Relaxed crystal structures

NbN2 (P-6m2), relaxed in r2SCAN:
{"group": "P-6m2", "cell": {"a": 3.113, "c": 3.784}, "sites": [["Nb", "1a", 0, 0, 0], ["N", "2h", "1/3", "2/3", 0.316]]}

Nb3N4 (P-6m2), relaxed in LDA:
{"group": "P-6m2", "cell": {"a": 2.957, "c": 9.473}, "sites": [["Nb", "1a", 0, 0, 0], ["Nb", "2g", 0, 0, 0.297], ["N", "2h", "1/3", "2/3", 0.1457], ["N", "2h", "1/3", "2/3", 0.4284]]}

TiNb2MoN4 (P-6m2), relaxed in r2SCAN:
{"group": "P-6m2", "cell": {"a": 2.916, "c": 11.273}, "sites": [["Ti", "1a", 0, 0, 0], ["Nb", "2g", 0, 0, 0.247], ["Mo", "1b", 0, 0, 0.5], ["N", "2h", "1/3", "2/3", 0.1232], ["N", "2h", "1/3", "2/3", 0.3785]]}

TiNb2MoN4 (R3m), relaxed in r2SCAN:
{"group": "R3m", "cell": {"a": 2.961, "c": 32.377}, "sites": [["Ti", "3a", 0, 0, 0], ["Nb", "3a", 0, 0, 0.7473], ["Nb", "3a", 0, 0, 0.2537], ["Mo", "3a", 0, 0, 0.8341], ["N", "3a", 0, 0, 0.3721], ["N", "3a", 0, 0, 0.4587], ["N", "3a", 0, 0, 0.5422], ["N", "3a", 0, 0, 0.6284]]}

TiNb2MoN4 (P-6m2), relaxed in LDA:
{"group": "P-6m2", "cell": {"a": 2.882, "c": 11.117}, "sites": [["Ti", "1a", 0, 0, 0], ["Nb", "2g", 0, 0, 0.2469], ["Mo", "1b", 0, 0, 0.5], ["N", "2h", "1/3", "2/3", 0.1224], ["N", "2h", "1/3", "2/3", 0.378]]}

ZrNb2MoN4 (P-6m2), relaxed in LDA:
{"group": "P-6m2", "cell": {"a": 2.934, "c": 11.359}, "sites": [["Zr", "1a", 0, 0, 0], ["Nb", "2g", 0, 0, 0.2547], ["Mo", "1b", 0, 0, 0.5], ["N", "2h", "1/3", "2/3", 0.1354], ["N", "2h", "1/3", "2/3", 0.3812]]}
